Relaxed structures: Rh(001) on CaO(001) (rock salt structure)

The metal film is strained to fit the substrate, and the learned potential PET-MAD placed it. DFT then relaxed the substrate's upper half and the film's two nearest planes, with the rest of the film rigid.

The substrate's slab alone (20 Ca and 20 O atoms), relaxed in r2SCAN+rVV10:
40
Lattice="3.3798 6.7596 0 -6.7596 3.3798 0 0 0 26.4475" pbc="T T F"
O 0 -0.001 5.522
Ca -1.69 1.689 5.5
O -3.38 3.379 5.522
O 0 3.379 5.522
Ca -5.07 5.069 5.5
Ca -1.69 5.069 5.5
Ca 1.69 5.069 5.5
O -3.38 6.759 5.522
O 0 6.759 5.522
Ca -1.69 8.449 5.5
Ca 0 0 7.859
O -1.69 1.69 7.859
Ca -3.38 3.38 7.859
Ca 0 3.38 7.859
O -5.07 5.07 7.859
O -1.69 5.07 7.859
O 1.69 5.07 7.859
Ca -3.38 6.76 7.859
Ca 0 6.76 7.859
O -1.69 8.45 7.859
O 0 0 10.268
Ca -1.69 1.69 10.257
O -3.38 3.38 10.268
O 0 3.38 10.268
Ca -5.07 5.069 10.257
Ca -1.69 5.069 10.257
Ca 1.69 5.069 10.257
O -3.38 6.759 10.268
O 0 6.759 10.268
Ca -1.69 8.449 10.257
Ca 0 0 12.62
O -1.69 1.69 12.596
Ca -3.38 3.38 12.62
Ca 0 3.38 12.62
O -5.07 5.069 12.596
O -1.69 5.069 12.596
O 1.69 5.069 12.596
Ca -3.38 6.759 12.62
Ca 0 6.759 12.62
O -1.69 8.449 12.596

The strained film alone (32 Rh atoms), relaxed in r2SCAN+rVV10:
32
Lattice="3.3798 6.7596 0 -6.7596 3.3798 0 0 0 26.4475" pbc="T T F"
Rh -1.659 1.178 14.901
Rh 0.876 2.023 14.901
Rh -5.038 2.868 14.901
Rh -2.504 3.713 14.901
Rh 0.031 4.558 14.901
Rh 2.566 5.403 14.901
Rh -3.348 6.248 14.901
Rh -0.814 7.093 14.901
Rh 0.028 0.333 16.737
Rh -3.352 2.023 16.737
Rh -0.817 2.868 16.737
Rh 1.718 3.713 16.737
Rh -4.197 4.558 16.737
Rh -1.662 5.403 16.737
Rh 0.873 6.248 16.737
Rh -2.507 7.937 16.737
Rh -1.663 1.178 18.637
Rh 0.872 2.023 18.637
Rh -5.043 2.868 18.637
Rh -2.508 3.713 18.637
Rh 0.027 4.558 18.637
Rh 2.562 5.402 18.637
Rh -3.353 6.247 18.637
Rh -0.818 7.092 18.637
Rh 0.027 0.333 20.531
Rh -3.353 2.023 20.531
Rh -0.818 2.868 20.531
Rh 1.717 3.713 20.531
Rh -4.198 4.558 20.531
Rh -1.663 5.403 20.531
Rh 0.872 6.247 20.531
Rh -2.508 7.937 20.531
